Relaxed structures from a DFT study of SiF2 adsorbed on hydroxylated monoclinic ZrO2(-111), with 4.5 bridging OH per nm²

They can include metastable forms and reference structures, such as a clean host or a free molecule. Learned potentials proposed many of the starting structures, and made any amorphous part.

A slab (F2H12O78SiZr36), relaxed in r2SCAN+rVV10 with the first 45 atoms held:
129
Lattice="11.9703 0 0 -4.9808 11.1149 0 0 0 27" pbc="T T F"
H 0.136 2.003 5.001
H 6.455 5.707 5.001
H 0.808 9.414 5
H 7.439 2.711 5.131
H 1.79 6.416 5.131
H -3.862 10.115 5.135
O -0.314 2.757 5.399
O 6.005 6.461 5.4
O 0.357 10.167 5.4
O 7.946 3.331 5.665
O 2.297 7.037 5.664
O -3.355 10.739 5.665
O 10.665 0.424 6.316
O 5.014 4.129 6.315
O -0.636 7.834 6.316
O 4.149 0.677 6.63
O 8.146 0.699 6.563
Zr 9.684 2.355 6.648
O -1.501 4.382 6.631
O 2.496 4.404 6.561
Zr 4.033 6.059 6.648
O -3.155 8.109 6.562
O 4.819 8.087 6.63
Zr -1.617 9.764 6.647
Zr 3.741 2.632 7.046
Zr -1.91 6.337 7.046
Zr 4.411 10.042 7.046
Zr 6.226 0.108 7.101
Zr 0.575 3.813 7.1
Zr 6.894 7.518 7.101
O 1.75 2.014 7.175
O 8.07 5.719 7.178
O 2.42 9.424 7.178
Zr 0.501 0.4 7.405
Zr 6.821 4.106 7.405
Zr 1.17 7.811 7.405
O 5.89 2.14 7.743
O 0.24 5.845 7.743
O 6.559 9.55 7.743
O -0.659 2.231 8.026
O 5.661 5.936 8.027
O 0.011 9.641 8.027
O 8.57 3.07 8.241
O 2.919 6.775 8.241
O -2.731 10.48 8.24
O 3.783 3.003 8.981
O -1.869 6.692 8.991
O 4.461 10.405 8.993
O 6.662 0.167 9.304
O 1.033 3.893 9.316
O 7.356 7.595 9.336
O 0.251 0.299 9.55
O 6.573 4.04 9.55
O 0.919 7.724 9.532
Zr 5.562 2.038 9.842
Zr 6.205 9.436 9.849
Zr -0.099 5.734 9.859
O 4.256 0.464 10.104
Zr -0.266 2.323 10.145
O -1.398 4.164 10.07
O 4.917 7.88 10.053
Zr 0.388 9.717 10.142
Zr 6.057 6.043 10.203
Zr 8.612 3.545 10.293
Zr 2.968 7.26 10.261
Zr -2.671 10.956 10.259
O 9.749 1.726 10.409
O 4.086 5.454 10.405
O -1.599 9.138 10.368
Zr 8.419 0.174 10.576
Zr 2.771 3.876 10.583
Zr -2.837 7.512 10.616
O 1.803 1.853 10.894
O 8.129 5.567 10.95
O 2.432 9.289 10.901
O 7.294 1.981 11.037
O 1.651 5.708 11.132
O -4.027 9.361 11.138
O 4.548 2.995 11.394
O -1.038 6.683 11.41
O 5.235 10.358 11.467
O -0.21 2.751 12.161
O 6.136 6.516 12.228
O 0.31 9.975 12.203
O 3.327 7.371 12.411
O 8.893 3.58 12.465
O -2.38 11.006 12.456
O 8.074 0.051 12.659
O 2.424 3.737 12.693
O -3.069 7.469 12.803
Zr 1.511 1.771 13.061
Zr 7.9 5.418 13.139
Zr 2.17 9.172 13.052
Zr -3.746 9.454 13.214
O 5.673 1.422 13.309
Zr 4.562 3.264 13.346
Zr 2.136 5.8 13.347
O 0.232 0.176 13.433
Zr 7.702 2.028 13.429
O 0.956 7.57 13.439
Zr 5.166 10.75 13.425
O 6.566 3.821 13.475
Zr -1.04 6.844 13.456
Zr -1.279 3.605 13.661
O 4.171 5.229 13.738
Zr -0.581 11.061 13.651
Zr 4.966 7.249 13.789
O 6.396 8.913 13.765
O 0.163 5.169 13.862
O 9.745 1.601 13.957
O 3.951 9.21 14.137
O 3.299 1.738 14.16
O -2.002 9.511 14.513
O 0.428 2.629 14.722
O 1.06 10.165 14.707
O 6.72 6.361 14.76
O 9.039 4.432 15.007
O 3.088 6.823 15.057
H 1.584 10.888 15.135
O 7.338 1.409 15.343
H 0.912 3.181 15.344
H -1.92 8.885 15.252
O -1.873 6.852 15.374
H 2.644 7.56 15.491
H 6.701 5.885 15.597
H 8.052 1.506 15.98
Si -2.42 5.526 16.084
F -1.273 4.845 16.95
F 8.386 5.855 17.111

A slab (F2H12O78SiZr36), relaxed in r2SCAN+rVV10 with the first 45 atoms held:
129
Lattice="11.9703 0 0 -4.9808 11.1149 0 0 0 27" pbc="T T F"
H 0.136 2.003 5.001
H 6.455 5.707 5.001
H 0.808 9.414 5
H 7.439 2.711 5.131
H 1.79 6.416 5.131
H -3.862 10.115 5.135
O -0.314 2.757 5.399
O 6.005 6.461 5.4
O 0.357 10.167 5.4
O 7.946 3.331 5.665
O 2.297 7.037 5.664
O -3.355 10.739 5.665
O 10.665 0.424 6.316
O 5.014 4.129 6.315
O -0.636 7.834 6.316
O 4.149 0.677 6.63
O 8.146 0.699 6.563
Zr 9.684 2.355 6.648
O -1.501 4.382 6.631
O 2.496 4.404 6.561
Zr 4.033 6.059 6.648
O -3.155 8.109 6.562
O 4.819 8.087 6.63
Zr -1.617 9.764 6.647
Zr 3.741 2.632 7.046
Zr -1.91 6.337 7.046
Zr 4.411 10.042 7.046
Zr 6.226 0.108 7.101
Zr 0.575 3.813 7.1
Zr 6.894 7.518 7.101
O 1.75 2.014 7.175
O 8.07 5.719 7.178
O 2.42 9.424 7.178
Zr 0.501 0.4 7.405
Zr 6.821 4.106 7.405
Zr 1.17 7.811 7.405
O 5.89 2.14 7.743
O 0.24 5.845 7.743
O 6.559 9.55 7.743
O -0.659 2.231 8.026
O 5.661 5.936 8.027
O 0.011 9.641 8.027
O 8.57 3.07 8.241
O 2.919 6.775 8.241
O -2.731 10.48 8.24
O 3.783 3.003 8.981
O -1.868 6.693 8.991
O 4.461 10.405 8.993
O 6.662 0.167 9.304
O 1.033 3.893 9.316
O 7.356 7.595 9.336
O 0.251 0.299 9.55
O 6.573 4.04 9.55
O 0.919 7.724 9.532
Zr 5.563 2.038 9.841
Zr 6.205 9.436 9.849
Zr -0.099 5.734 9.859
O 4.256 0.464 10.104
Zr -0.266 2.323 10.144
O -1.398 4.164 10.07
O 4.917 7.88 10.053
Zr 0.388 9.717 10.142
Zr 6.058 6.043 10.203
Zr 8.612 3.545 10.293
Zr 2.968 7.26 10.261
Zr -2.671 10.956 10.259
O 9.749 1.726 10.409
O 4.086 5.454 10.406
O -1.599 9.138 10.369
Zr 8.419 0.174 10.576
Zr 2.771 3.876 10.583
Zr -2.837 7.511 10.616
O 1.803 1.853 10.894
O 8.129 5.567 10.95
O 2.432 9.289 10.901
O 7.294 1.981 11.038
O 1.651 5.708 11.133
O -4.027 9.361 11.139
O 4.548 2.995 11.394
O -1.038 6.682 11.41
O 5.235 10.358 11.467
O -0.21 2.752 12.161
O 6.136 6.516 12.228
O 0.311 9.976 12.203
O 3.327 7.371 12.41
O 8.893 3.58 12.465
O -2.38 11.006 12.456
O 8.074 0.051 12.659
O 2.424 3.737 12.693
O -3.069 7.468 12.804
Zr 1.51 1.771 13.061
Zr 7.9 5.418 13.14
Zr 2.171 9.172 13.051
Zr -3.746 9.453 13.214
O 5.673 1.422 13.31
Zr 4.562 3.264 13.346
Zr 2.137 5.8 13.347
O 0.232 0.177 13.433
Zr 7.703 2.028 13.429
O 0.956 7.57 13.438
Zr 5.166 10.75 13.425
O 6.566 3.821 13.475
Zr -1.039 6.843 13.455
Zr -1.279 3.605 13.66
O 4.172 5.229 13.739
Zr -0.581 11.06 13.651
Zr 4.966 7.249 13.789
O 6.396 8.913 13.766
O 0.164 5.169 13.862
O 9.745 1.601 13.957
O 3.951 9.21 14.137
O 3.299 1.737 14.16
O -2.002 9.513 14.514
O 0.427 2.629 14.722
O 1.06 10.164 14.706
O 6.719 6.361 14.761
O 9.036 4.434 15.005
O 3.088 6.823 15.057
H 1.584 10.887 15.134
O 7.341 1.407 15.343
H 0.912 3.182 15.344
H -1.92 8.887 15.253
O -1.873 6.853 15.373
H 2.644 7.561 15.49
H 6.694 5.878 15.594
H 8.062 1.493 15.974
Si -2.419 5.526 16.083
F -1.27 4.843 16.944
F 8.391 5.854 17.115

A slab (F2H12O78SiZr36), relaxed in r2SCAN+rVV10 with the first 45 atoms held:
129
Lattice="11.9703 0 0 -4.9808 11.1149 0 0 0 27" pbc="T T F"
H 0.136 2.003 5.001
H 6.455 5.707 5.001
H 0.808 9.414 5
H 7.439 2.711 5.131
H 1.79 6.416 5.131
H -3.862 10.115 5.135
O -0.314 2.757 5.399
O 6.005 6.461 5.4
O 0.357 10.167 5.4
O 7.946 3.331 5.665
O 2.297 7.037 5.664
O -3.355 10.739 5.665
O 10.665 0.424 6.316
O 5.014 4.129 6.315
O -0.636 7.834 6.316
O 4.149 0.677 6.63
O 8.146 0.699 6.563
Zr 9.684 2.355 6.648
O -1.501 4.382 6.631
O 2.496 4.404 6.561
Zr 4.033 6.059 6.648
O -3.155 8.109 6.562
O 4.819 8.087 6.63
Zr -1.617 9.764 6.647
Zr 3.741 2.632 7.046
Zr -1.91 6.337 7.046
Zr 4.411 10.042 7.046
Zr 6.226 0.108 7.101
Zr 0.575 3.813 7.1
Zr 6.894 7.518 7.101
O 1.75 2.014 7.175
O 8.07 5.719 7.178
O 2.42 9.424 7.178
Zr 0.501 0.4 7.405
Zr 6.821 4.106 7.405
Zr 1.17 7.811 7.405
O 5.89 2.14 7.743
O 0.24 5.845 7.743
O 6.559 9.55 7.743
O -0.659 2.231 8.026
O 5.661 5.936 8.027
O 0.011 9.641 8.027
O 8.57 3.07 8.241
O 2.919 6.775 8.241
O -2.731 10.48 8.24
O 3.799 3.012 8.982
O -1.861 6.703 8.992
O 4.474 10.42 8.992
O 6.689 0.193 9.315
O 1.024 3.904 9.315
O 7.354 7.6 9.326
O 0.237 0.31 9.548
O 6.57 4.022 9.545
O 0.907 7.722 9.543
Zr 5.551 2.028 9.832
Zr -0.091 5.74 9.846
Zr 6.228 9.442 9.866
O 4.249 0.463 10.018
O -1.406 4.168 10.048
O 4.919 7.874 10.024
Zr -0.274 2.332 10.172
Zr 6.039 6.042 10.176
Zr 0.388 9.746 10.168
Zr 8.626 3.562 10.274
Zr 2.969 7.261 10.258
Zr -2.682 10.958 10.254
O 9.736 1.732 10.44
O 4.088 5.437 10.404
O -1.564 9.127 10.406
Zr 8.444 0.139 10.58
Zr 2.773 3.872 10.573
Zr -2.879 7.562 10.595
O 1.805 1.871 10.848
O 8.092 5.57 10.909
O 2.45 9.281 10.876
O 7.291 1.991 11.096
O 1.649 5.705 11.106
O -3.998 9.399 11.116
O 4.565 2.927 11.425
O -1.111 6.592 11.45
O 5.213 10.292 11.475
O -0.191 2.794 12.182
O 6.079 6.499 12.214
O 0.429 10.202 12.186
O 3.337 7.36 12.39
O -2.31 11.063 12.387
O 8.928 3.67 12.486
O 8.092 0.036 12.68
O 2.454 3.756 12.661
O -3.218 7.454 12.7
Zr 1.546 1.762 12.999
Zr 2.182 9.182 13.019
Zr 7.825 5.481 13.068
O 0.248 0.173 13.245
Zr 7.659 2.035 13.226
Zr 2.137 5.801 13.319
O 0.932 7.595 13.271
Zr -3.561 9.495 13.33
Zr 4.561 3.26 13.373
O 6.586 3.851 13.444
Zr -1.066 6.989 13.388
Zr 5.262 10.676 13.456
O 5.742 1.444 13.689
O 9.737 1.626 13.783
Zr -1.22 3.671 13.773
O 0.199 5.244 13.843
O 4.172 5.226 13.792
Zr 4.962 7.255 13.803
O -1.475 8.928 13.8
O 6.487 8.909 13.848
Zr -0.697 10.948 13.776
O 3.308 1.769 14.13
O -2.341 5.472 14.147
O 3.983 9.164 14.103
O 0.527 2.603 14.663
O 6.686 6.303 14.776
O 1.073 10.013 14.751
O 3.012 6.856 15.029
O -2.678 10.548 15.019
H 1.619 10.639 15.242
H 1.832 0.164 15.434
O 8.004 1.791 15.439
H 7.19 6.84 15.395
H 2.567 7.606 15.44
H 0.876 2.852 15.52
F 10.32 0.395 15.726
Si 9.736 2.003 15.691
H 7.455 2.045 16.187
F 9.6 2.056 17.322
